Relaxed structures: amorphous C61Si25H14 at 2.290 g/cm³

A learned potential made each cell by melting and quenching, and DFT then relaxed it at 0 K.

A cell of the glass, at a fixed density (C69H16Si28), relaxed in r2SCAN+rVV10:
113
Lattice="10.5758 0 0 0 10.5758 0 0 0 10.5758" pbc="T T T"
C 10.296 9.535 0.059
Si 8.798 0.142 0.167
C 4.167 10.335 0.187
C 4.903 3.537 0.313
C 8.076 4.912 0.266
C 4.209 2.311 0.55
C 9.356 1.853 0.926
C 5.315 5.898 0.889
C 4.58 4.644 1.115
H 4.682 6.769 1.119
Si 1.57 6.997 1.22
Si 1.681 1.157 1.27
C 0.101 5.909 1.391
C 4.71 9.784 1.385
C 3.117 2.342 1.475
C 7.422 10.218 1.506
H 8.515 2.119 1.595
C 7.691 5.43 1.641
Si 0.443 9.045 1.703
H 7.328 0.707 1.81
C 0.063 2.008 1.82
H 0.328 3.076 1.767
C 6.361 5.784 1.948
C 5.967 9.866 2.03
C 3.934 4.499 2.325
C 1.782 10.215 2.364
C 3.066 3.364 2.45
C 10.042 5.897 2.602
Si 3.376 9.271 2.607
C 8.226 9.655 2.603
C 8.613 5.752 2.674
C 9.563 9.279 2.788
Si 3.02 6.997 2.968
C 5.847 5.91 3.276
C 10.444 1.719 3.363
C 4.312 5.543 3.404
C 6.123 9.636 3.468
H 9.39 1.483 3.576
H 10.255 3.846 3.593
H 5.66 2.537 3.771
C 7.483 9.585 3.81
Si 1.107 0.319 3.961
C 8.17 6.152 3.958
C 10.543 6.216 4.027
C 0.233 3.046 4.079
Si 2.157 3.151 4.096
C 9.725 9.238 4.165
H 0.605 5.369 4.343
C 6.787 6.174 4.292
Si 1.312 7.564 4.493
Si 4.59 9.484 4.554
C 0.448 9.252 4.829
C 2.266 1.45 4.9
C 9.292 6.246 4.858
C 8.475 9.434 4.882
H 10.461 3.039 5.126
Si 3.92 4.663 5.143
Si 5.419 2.749 5.242
Si 3.938 0.932 5.617
Si 7.526 3.572 5.982
Si 6.606 5.751 6.063
Si 4.149 7.714 6.119
C 8.649 9.491 6.244
C 2.19 7.336 6.268
C 4.784 5.984 6.352
Si 1.585 1.769 6.652
C 1.748 5.971 6.706
Si 9.424 6.577 6.659
Si 10.558 9.182 6.659
C 2.497 4.731 6.754
H 6.687 9.961 7.016
C 1.644 8.419 7.298
C 7.718 9.755 7.339
C 3.136 0.941 7.414
C 1.686 3.556 7.38
H 10.11 3.844 7.369
C 0.495 5.782 7.41
C 7.69 6.32 7.579
C 4.406 8.543 7.723
C 7.678 3.709 7.837
C 3.592 4.534 7.753
C 4.563 5.562 7.781
Si 0.107 0.584 7.927
C 0.362 4.299 7.927
Si 3.016 9.708 8.009
C 3.687 2.116 8.115
C 2.992 3.3 8.191
H 4.749 2.193 8.283
C 7.45 4.968 8.389
Si 7.723 8.14 8.431
Si 8.458 0.707 8.469
Si 1.09 7.262 8.669
C 7.827 2.532 8.809
C 4.375 7.715 8.844
C 4.91 6.357 8.922
H 6.253 0.283 9.356
H 6.684 8.519 9.421
C 10.55 4.263 9.451
C 6.556 2.422 9.579
Si 9.718 8.028 9.633
C 5.887 1.205 9.803
C 6.857 4.91 9.817
C 3.317 8.141 9.853
Si 1.232 10.509 9.933
C 6.044 3.613 10.045
H 0.888 4.078 10.039
C 3.115 9.617 9.995
C 5.868 6.058 10.073
C 2.236 7.219 10.093
Si 9.079 3.222 10.191
H 6.459 6.979 10.151
Si 9.716 5.76 10.401
C 4.699 1.124 10.496

A cell of the glass, at a fixed density (C68H16Si28), relaxed in r2SCAN+rVV10:
112
Lattice="10.5498 0 0 0 10.5498 0 0 0 10.5498" pbc="T T T"
Si 4.529 3.537 0.294
Si 3.443 8.516 0.472
Si 5.859 8.755 0.507
Si 0.148 7.101 0.609
C 0.595 4.368 0.741
Si 4.482 5.702 1.187
C 0.942 1.3 1.264
Si 1.718 2.99 1.345
C 0.213 8.82 1.336
Si 5.371 0.742 1.455
Si 6.812 3.184 1.457
C 0.645 5.604 1.573
C 9.604 9.77 1.6
C 5.112 2.566 1.7
C 7.171 0.607 1.934
C 6.244 5.928 1.996
C 7.773 1.843 2.154
C 7.16 4.844 2.173
C 6.465 8.476 2.313
Si 1.97 9.041 2.253
H 0.087 5.534 2.522
Si 2.398 5.545 2.49
Si 8.023 9.635 2.467
Si 10.303 0.84 2.639
C 9.032 2.186 2.647
C 6.43 7.129 2.765
C 2.432 3.719 2.883
C 8.335 4.715 3.002
H 8.67 7.574 3.095
Si 4.143 3.055 3.167
C 9.141 3.486 3.217
Si 4.119 10.421 3.484
H 1.826 3.475 3.762
C 2.652 8.076 3.788
C 8.855 5.667 3.941
C 2.462 6.638 4.001
C 8.424 7.068 4.045
Si 6.264 9.533 4.076
C 3.998 1.549 4.177
C 6.848 6.963 4.189
H 6.191 3.697 4.278
C 8.157 10.019 4.31
H 8.266 0.548 4.427
C 9.952 3.716 4.412
C 5.148 3.997 4.458
H 5.082 5.077 4.47
C 3.5 8.901 4.505
H 1.335 1.11 4.628
H 6.662 5.956 4.561
C 0.233 1.238 4.681
C 9.684 5.082 4.88
C 0.014 2.712 5.117
C 2.853 5.929 5.124
C 6.253 8.001 5.125
H 2.59 4.872 5.168
C 9.015 7.842 5.167
C 8.979 9.237 5.226
C 4.396 1.904 5.422
C 4.643 3.343 5.689
H 5.615 0.24 5.925
Si 4.558 8.076 5.894
C 10.407 0.562 6.047
H 6.932 8.147 5.971
C 9.922 5.776 6.116
C 3.789 6.374 6.11
C 9.449 7.119 6.259
C 9.755 9.882 6.284
C 4.873 0.934 6.357
C 0.225 2.796 6.557
C 4.257 3.97 6.85
C 4.477 5.499 6.95
C 0.153 1.487 7.076
H 6.879 1.581 7.32
C 10.519 5.237 7.281
H 8.016 0.262 7.368
C 0.226 3.874 7.513
C 9.423 7.792 7.575
C 9.693 9.237 7.601
H 2.287 9.544 7.602
C 4.545 0.848 7.651
C 4.997 8.549 7.709
C 3.492 3.154 7.796
C 7.289 0.804 7.968
C 3.563 1.8 8.121
Si 5.489 6.678 8.205
H 5.766 3.191 8.479
Si 0.016 6.67 8.534
Si 3.366 9.009 8.495
Si 5.869 10.215 8.588
C 9.918 9.954 8.835
Si 10.447 1.431 8.924
C 0.569 3.436 8.906
Si 7.861 7.359 9.017
Si 2.42 3.927 9.079
H 8.699 4.585 9.082
Si 8.181 1.639 9.4
C 2.698 7.585 9.524
C 5.9 3.286 9.554
Si 3.663 6.03 9.588
C 1.196 7.556 9.639
C 9.427 5.107 9.711
Si 2.764 1.208 9.755
C 7.292 8.858 9.847
C 0.034 4.297 10.022
C 3.636 10.161 10.031
C 9.194 6.44 10.052
Si 0.592 9.434 10.119
C 7.056 2.923 10.162
C 1.02 0.746 10.448
Si 8.579 10.109 10.364
C 5.133 10.415 10.382
C 2.9 2.887 10.522

A cell of the glass, at a fixed density (C69H16Si28), relaxed in r2SCAN+rVV10:
113
Lattice="10.5758 0 0 0 10.5758 0 0 0 10.5758" pbc="T T T"
Si 3.96 0.026 0.026
C 4.38 4.483 0.115
C 2.727 9.085 0.246
Si 1.024 4.192 0.402
C 3.308 1.686 0.523
Si 4.795 6.178 0.74
C 0.484 8.143 0.745
C 0.429 2.365 0.806
C 1.4 9.237 0.894
C 8.027 3.327 1.137
Si 8.562 5.093 1.065
Si 4.523 3.013 1.183
Si 8.23 8.257 1.216
C 5.352 10.301 1.17
C 6.669 3.006 1.588
Si 1.881 1.439 1.658
Si 9.323 2.118 1.7
Si 6.49 1.135 1.834
Si 6.839 6.442 1.758
C 9.983 7.863 1.758
C 1.254 10.281 1.837
C 8.229 0.532 1.865
C 3.443 6.567 1.869
C 5.214 9.177 1.941
Si 1.942 5.6 2.131
Si 3.502 8.324 2.057
C 8.258 9.832 2.432
Si 10.243 6.146 2.455
C 4.464 3.082 3.126
Si 6.146 3.879 3.191
Si 6.578 9.015 3.193
Si 9.776 9.045 3.178
C 0.626 10.133 3.185
C 2.03 1.84 3.399
C 6.386 5.686 3.373
C 5.838 0.942 3.59
C 9.618 2.363 3.614
Si 2.847 3.345 3.937
C 1.774 4.812 3.892
Si 2.172 9.152 3.932
C 0.277 4.68 4.012
Si 0.461 1.25 4.105
C 4.764 1.83 4.082
H 8.694 1.96 4.055
C 9.821 3.73 4.178
C 6.196 10.422 4.282
C 10.291 6.038 4.413
Si 3.089 0.756 4.546
C 6.012 6.394 4.521
C 6.122 7.807 4.528
C 6.692 3.131 4.806
C 9.215 8.839 4.892
C 8.81 4.348 5.026
C 2.148 5.648 5.142
C 5.654 2.272 5.209
C 9.123 5.702 5.189
H 9.179 9.91 5.171
Si 1.06 7.131 5.317
C 5.729 9.989 5.544
C 7.701 3.595 5.617
C 5.728 8.556 5.628
H 5.367 4.738 5.794
C 5.527 5.804 5.752
C 8.656 8.096 5.884
C 8.565 6.637 6.128
Si 1.427 1.425 6.192
Si 2.97 3.235 6.225
C 2.659 5.107 6.298
H 7.587 6.363 6.514
C 5.331 0.193 6.612
C 5.535 1.706 6.599
C 5.339 6.536 6.893
C 5.423 7.953 6.863
H 7.856 9.837 6.946
H 7.581 1.174 7.008
C 7.623 3.287 7.092
C 0.67 7.158 7.119
C 8.253 8.832 7.074
H 0.895 0.589 7.311
C 6.885 1.956 7.336
C 4.339 2.442 7.34
H 9.499 2.273 7.425
H 2.972 0.842 7.483
H 9.635 4.03 7.508
C 2.703 5.833 7.549
H 7.053 4.104 7.575
C 8.99 3.184 7.759
Si 9.613 6.82 7.827
C 5.018 10.128 7.874
H 4.794 3.219 7.963
C 1.733 6.741 7.969
C 5.186 8.721 8.004
C 3.568 1.417 8.218
C 5.055 5.977 8.246
C 8.491 8.248 8.264
H 6.739 1.811 8.413
C 3.737 5.448 8.501
H 1.653 4.195 8.615
H 5.877 5.412 8.706
C 4.375 0.32 8.843
H 8.889 3.126 8.847
C 1.754 7.346 9.35
Si 4.619 7.563 9.348
Si 2.396 2.113 9.524
C 2.192 3.917 9.525
C 3.473 4.635 9.616
C 10.216 0.813 9.704
Si 8.158 9.244 9.728
C 2.858 8.089 9.755
C 9.256 10.574 9.752
Si 10.053 5.745 9.932
C 0.609 1.668 10.018
C 0.608 7.279 10.227

A cell of the glass, at a fixed density (C70H16Si29), relaxed in r2SCAN+rVV10:
115
Lattice="10.6617 0 0 0 10.6617 0 0 0 10.6617" pbc="T T T"
C 2.895 9.257 0.095
H 3.718 8.665 0.5
C 9.883 10.545 0.517
H 2.688 6.661 0.64
H 2.283 3.369 0.846
Si 7.778 7.197 0.781
C 7.741 9.252 0.837
C 0.525 0.313 0.914
H 2.121 9.278 0.866
H 4.593 4.264 0.951
C 9.064 9.712 1.341
H 0.784 6.084 1.669
C 2.834 6.611 1.725
C 2.752 3.318 1.823
C 4.216 3.686 1.795
C 6.502 9.441 1.779
H 3.346 1.244 1.897
Si 5.807 7.707 2.04
C 0.848 0.25 2.336
Si 8.086 4.548 2.295
C 4.045 6.966 2.253
C 1.593 6.119 2.416
C 2.727 1.919 2.499
C 9.433 9.495 2.708
C 6.238 10.492 2.66
C 7.082 1.02 2.776
C 4.98 3.229 2.814
C 1.55 1.217 3.018
Si 1.705 4.313 3.016
H 0.865 8.981 2.999
Si 6.718 2.789 3.157
C 0.185 9.851 3.187
Si 10.057 3.601 3.264
Si 8.551 0.432 3.653
Si 9.241 7.836 3.684
Si 3.514 9.421 3.704
Si 7.572 6.167 3.945
C 6.191 7.464 3.899
C 5.269 10.253 3.851
Si 3.71 2.513 3.974
Si 0.725 6.856 4.025
Si 4.424 6.915 4.043
C 9.665 1.959 4.259
C 2.702 3.973 4.638
Si 0.673 1.236 4.724
C 0.319 10.109 4.75
Si 6.355 9.072 4.855
C 8.018 9.919 5.034
C 6.857 2.735 5.092
Si 4.658 0.864 5.201
Si 10.461 4.92 5.168
C 8.984 8.74 5.314
Si 4.001 5.114 5.36
Si 2.498 7.539 5.434
Si 8.628 2.656 5.686
C 10.282 9.373 5.718
H 7.901 10.506 5.958
C 5.934 1.99 6.102
Si 5.864 3.959 6.11
Si 1.585 3.94 6.162
Si 7.666 5.545 6.231
Si 3.241 9.725 6.191
C 9.096 4.368 6.302
C 1.3 2.065 6.393
C 3.115 6.194 6.691
C 5.974 8.93 6.737
Si 8.381 7.78 6.83
H 8.695 1.732 6.86
H 6.463 1.551 6.954
H 0.144 6.307 7.132
C 10.587 9.193 7.139
C 1.374 1.114 7.259
H 9.499 4.295 7.31
C 4.613 9.002 7.288
C 2.288 5.225 7.555
C 7.019 8.796 7.602
Si 1.487 9.98 7.697
Si 3.963 7.361 7.948
C 9.797 8.294 7.896
H 4.626 9.629 8.196
Si 0.748 6.168 8.504
C 3.055 4.486 8.56
C 5.002 6.1 8.807
C 4.42 4.771 8.867
C 7.09 8.756 9.093
C 2.42 3.4 9.23
C 6.325 6.241 9.209
C 9.87 7.621 9.181
Si 2.239 8.28 9.189
C 5.191 3.647 9.254
C 0.141 4.516 9.299
C 6.577 3.805 9.387
C 7.12 5.084 9.381
C 4.616 2.372 9.502
C 0.991 3.39 9.458
C 9.408 4.334 9.526
C 8.481 5.386 9.487
C 7.202 7.357 9.512
C 7.444 2.727 9.56
C 8.836 3.013 9.641
C 8.638 6.824 9.622
C 5.448 1.249 9.737
C 6.901 1.413 9.668
C 3.206 2.285 9.661
C 7.824 0.384 9.889
C 9.699 1.97 9.962
C 0.436 2.18 10.027
H 10.382 8.117 10.003
C 7.489 9.647 10.04
C 4.782 0.061 10.113
C 9.16 0.694 10.234
H 5.353 9.822 10.24
C 2.617 1.132 10.277
C 3.426 10.626 10.399
C 1.232 1.177 10.621
